Relaxed crystal structures

BaScPd2 (P4/nmm), relaxed in r2SCAN:
{"group": "P4/nmm", "origin": 1, "cell": {"a": 4.473, "c": 11.949}, "sites": [["Ba", "2c", 0, 0.5, 0.3286], ["Sc", "2c", 0, 0.5, 0.9973], ["Pd", "4f", 0, 0, 0.1351]]}

BaPd2Si (Pmmn), relaxed in r2SCAN:
{"group": "Pmmn", "origin": 1, "cell": {"a": 4.291, "b": 6.931, "c": 6.157}, "sites": [["Ba", "2b", 0, 0.5, 0.3698], ["Pd", "4e", 0, 0.3069, 0.8814], ["Si", "2a", 0, 0, 0.0967]]}

BaPd2Si (Pnma), relaxed in r2SCAN:
{"group": "Pnma", "cell": {"a": 7.757, "b": 6.821, "c": 6.315}, "sites": [["Ba", "4c", 0.0137, 0.25, 0.1369], ["Pd", "8d", 0.1565, 0.0559, 0.5959], ["Si", "4c", 0.3656, 0.25, 0.8597]]}

BaPd2Si (Pnma), relaxed in r2SCAN:
{"group": "Pnma", "cell": {"a": 7.414, "b": 4.488, "c": 11.177}, "sites": [["Ba", "4c", 0.8428, 0.25, 0.6289], ["Pd", "4c", 0.9029, 0.25, 0.9436], ["Pd", "4c", 0.3535, 0.25, 0.1943], ["Si", "4c", 0.05, 0.25, 0.1335]]}

BaPd2Si (Cmcm), relaxed in r2SCAN:
{"group": "Cmcm", "cell": {"a": 4.419, "b": 18.04, "c": 4.373}, "sites": [["Ba", "4c", 0, 0.0986, 0.25], ["Pd", "4c", 0, 0.4487, 0.25], ["Pd", "4c", 0, 0.7507, 0.25], ["Si", "4c", 0, 0.3132, 0.25]]}

BaPd2Si (Pmmn), relaxed in PBEsol:
{"group": "Pmmn", "origin": 1, "cell": {"a": 4.236, "b": 6.883, "c": 6.094}, "sites": [["Ba", "2b", 0, 0.5, 0.3687], ["Pd", "4e", 0, 0.3064, 0.8784], ["Si", "2a", 0, 0, 0.0969]]}

BaPd2Si (Pnma), relaxed in PBEsol:
{"group": "Pnma", "cell": {"a": 7.313, "b": 4.401, "c": 11.032}, "sites": [["Ba", "4c", 0.8494, 0.25, 0.6274], ["Pd", "4c", 0.8959, 0.25, 0.9402], ["Pd", "4c", 0.3417, 0.25, 0.1888], ["Si", "4c", 0.0328, 0.25, 0.1361]]}
